Relaxed surfaces of Fe2GaBO5 (Pbam)

Miller indices refer to the conventional cell with roughly a = 9.7 Å, b = 12.4 Å, c = 3.1 Å. A slab's termination, or an adsorbate's site, needn't be the most stable one. Unless it was free, the lattice is the bulk crystal's, which may come from another functional.

A (001) slab with NH3 added as an adsorbate (12 B, 24 Fe, 12 Ga, 3 H, 1 N and 60 O atoms, net moment 48 μB), relaxed in r2SCAN+U with the first 29 atoms held:
112
Lattice="9.6028 0 0 0 12.2752 0 0 0 23.1711" pbc="T T F"
Fe 9.599 0 5.917
O 0.888 1.717 5.902
O 8.162 4.844 5.918
O 1.433 7.432 5.92
O 8.706 10.558 5.904
Fe 9.318 3.242 6.004
Fe 0.277 9.034 6.008
Fe 9.599 6.138 6.243
O 1.077 4.516 6.988
O 8.518 7.759 6.988
B 2.445 4.458 7.146
B 7.15 7.816 7.146
O 7.951 0.374 7.225
O 5.873 1.586 7.177
O 3.072 3.225 7.18
O 6.522 9.049 7.18
O 3.723 10.691 7.175
O 1.646 11.904 7.223
B 7.225 1.571 7.305
O 3.179 5.605 7.348
O 6.417 6.668 7.347
B 2.371 10.706 7.304
Ga 2.097 1.598 7.37
Ga 7.498 10.676 7.371
Fe 4.798 0.001 7.464
O 7.929 2.735 7.493
Ga 7.236 4.93 7.499
Ga 2.361 7.343 7.5
O 1.667 9.543 7.495
Fe 4.699 2.805 8.578
Fe 4.889 9.465 8.567
O 3.505 1.09 8.704
O 5.876 4.406 8.743
Fe 4.797 6.138 8.693
O 3.716 7.866 8.746
O 6.089 11.183 8.695
Fe -0.001 0.004 8.873
O 0.975 1.779 8.907
Fe 9.482 3.414 8.927
Fe 0.119 8.858 8.939
O 8.625 10.498 8.911
O 8.378 5.084 9.005
O 1.216 7.184 9.003
O 5.923 1.67 10.215
O 3.183 3.269 10.233
O 6.417 9.008 10.212
O 3.661 10.59 10.213
Fe 4.766 0.009 10.294
O 8.024 0.465 10.312
Ga 2.289 1.453 10.348
B 7.289 1.645 10.329
B 2.512 4.473 10.336
Fe 9.594 6.138 10.349
B 7.087 7.801 10.33
B 2.294 10.611 10.331
Ga 7.294 10.829 10.302
O 1.562 11.791 10.303
O 1.14 4.456 10.422
Ga 7.079 4.666 10.361
O 3.242 5.652 10.351
O 6.355 6.622 10.351
Ga 2.505 7.589 10.372
O 8.456 7.823 10.421
O 7.965 2.844 10.465
O 1.62 9.414 10.482
Fe 4.912 9.536 11.725
O 5.998 11.266 11.709
O 3.563 1.018 11.762
Fe 4.673 2.699 11.758
O 5.771 4.356 11.754
Fe 4.802 6.129 11.785
O 3.82 7.887 11.757
O 1.061 1.732 11.858
O 8.517 10.542 11.915
Fe 0.036 12.251 11.935
Fe 9.522 3.347 12.025
O 8.311 5.05 11.956
O 1.286 7.205 11.967
Fe 0.079 8.922 12.093
Fe 9.595 6.136 13.207
O 6.472 8.872 13.183
Ga 7.212 11.037 13.201
O 5.945 1.715 13.348
O 3.092 3.366 13.281
Ga 6.913 4.533 13.282
Ga 2.7 7.73 13.303
O 1.612 11.71 13.322
O 8.049 0.545 13.358
Ga 2.28 1.32 13.365
B 7.313 1.713 13.42
B 2.409 4.546 13.428
O 6.454 6.504 13.443
B 7.17 7.709 13.372
B 2.318 10.542 13.417
O 3.7 10.508 13.365
O 7.963 2.936 13.516
O 1.046 4.539 13.548
O 3.129 5.744 13.477
O 8.524 7.719 13.504
O 1.664 9.32 13.514
Fe 4.759 12.265 13.563
H 9.585 1.257 14.601
O 3.601 1.16 14.691
Fe 4.643 2.776 14.672
O 5.707 4.392 14.746
Fe 4.809 6.126 14.73
O 3.936 7.866 14.744
Fe 5.035 9.472 14.661
O 6.139 11.066 14.658
N 0.841 1.783 14.764
H 0.61 2.774 14.767
H 1.244 1.514 15.654

A (001) slab (12 B, 24 Fe, 12 Ga and 60 O atoms, net moment 48 μB), relaxed in r2SCAN+U with the first 29 atoms held:
108
Lattice="9.6028 0 0 0 12.2752 0 0 0 23.1711" pbc="T T F"
Fe 9.599 0 5.917
O 0.888 1.717 5.902
O 8.162 4.844 5.918
O 1.433 7.432 5.92
O 8.706 10.558 5.904
Fe 9.318 3.242 6.004
Fe 0.277 9.034 6.008
Fe 9.599 6.138 6.243
O 1.077 4.516 6.988
O 8.518 7.759 6.988
B 2.445 4.458 7.146
B 7.15 7.816 7.146
O 7.951 0.374 7.225
O 5.873 1.586 7.177
O 3.072 3.225 7.18
O 6.522 9.049 7.18
O 3.723 10.691 7.175
O 1.646 11.904 7.223
B 7.225 1.571 7.305
O 3.179 5.605 7.348
O 6.417 6.668 7.347
B 2.371 10.706 7.304
Ga 2.097 1.598 7.37
Ga 7.498 10.676 7.371
Fe 4.798 0.001 7.464
O 7.929 2.735 7.493
Ga 7.236 4.93 7.499
Ga 2.361 7.343 7.5
O 1.667 9.543 7.495
Fe 4.701 2.81 8.567
Fe 4.893 9.466 8.566
O 3.504 1.094 8.693
O 5.879 4.404 8.747
Fe 4.798 6.137 8.699
O 3.717 7.87 8.747
O 6.091 11.181 8.692
Fe 9.599 0 8.875
O 0.967 1.784 8.906
Fe 9.48 3.426 8.936
Fe 0.117 8.85 8.938
O 8.628 10.491 8.907
O 8.376 5.09 9.009
O 1.22 7.185 9.009
O 3.184 3.289 10.197
O 6.412 8.986 10.196
Fe 4.798 0 10.313
O 8.043 0.467 10.312
Ga 2.286 1.474 10.297
B 7.312 1.648 10.345
O 5.943 1.674 10.251
B 2.51 4.49 10.326
B 7.086 7.785 10.326
B 2.284 10.627 10.344
O 3.653 10.6 10.25
Ga 7.31 10.8 10.298
O 1.553 11.808 10.311
O 1.142 4.463 10.421
Ga 7.086 4.663 10.372
O 3.242 5.671 10.361
Fe 9.599 6.138 10.355
O 6.355 6.604 10.361
Ga 2.51 7.612 10.372
O 8.454 7.812 10.422
O 7.986 2.848 10.474
O 1.61 9.427 10.475
O 3.574 1.047 11.662
Fe 4.677 2.713 11.733
Fe 4.919 9.562 11.734
O 6.022 11.227 11.662
O 5.769 4.353 11.765
Fe 4.798 6.137 11.794
O 3.828 7.922 11.765
O 1.077 1.732 11.925
O 8.519 10.542 11.926
Fe 9.599 0 11.968
O 8.305 5.042 11.98
O 1.292 7.233 11.981
Fe 9.503 3.327 12.103
Fe 0.093 8.947 12.104
Ga 2.435 1.205 13.17
O 3.129 3.405 13.176
Fe 9.599 6.137 13.201
O 6.467 8.869 13.176
Ga 7.161 11.07 13.17
O 7.98 0.532 13.324
Ga 6.899 4.539 13.301
Ga 2.698 7.735 13.301
O 1.617 11.743 13.323
B 2.424 4.568 13.365
O 3.15 5.765 13.448
O 6.447 6.509 13.449
B 7.172 7.707 13.366
B 7.247 1.678 13.527
O 7.873 2.912 13.492
O 1.072 4.553 13.493
O 8.524 7.722 13.494
O 1.723 9.363 13.492
B 2.349 10.596 13.526
O 5.879 1.62 13.688
O 3.717 10.654 13.686
Fe 4.798 -0.001 14.436
Fe 4.517 2.896 14.661
Fe 5.08 9.378 14.661
O 3.361 1.294 14.751
O 5.69 4.42 14.769
Fe 4.798 6.137 14.755
O 3.906 7.854 14.768
O 6.235 10.98 14.751
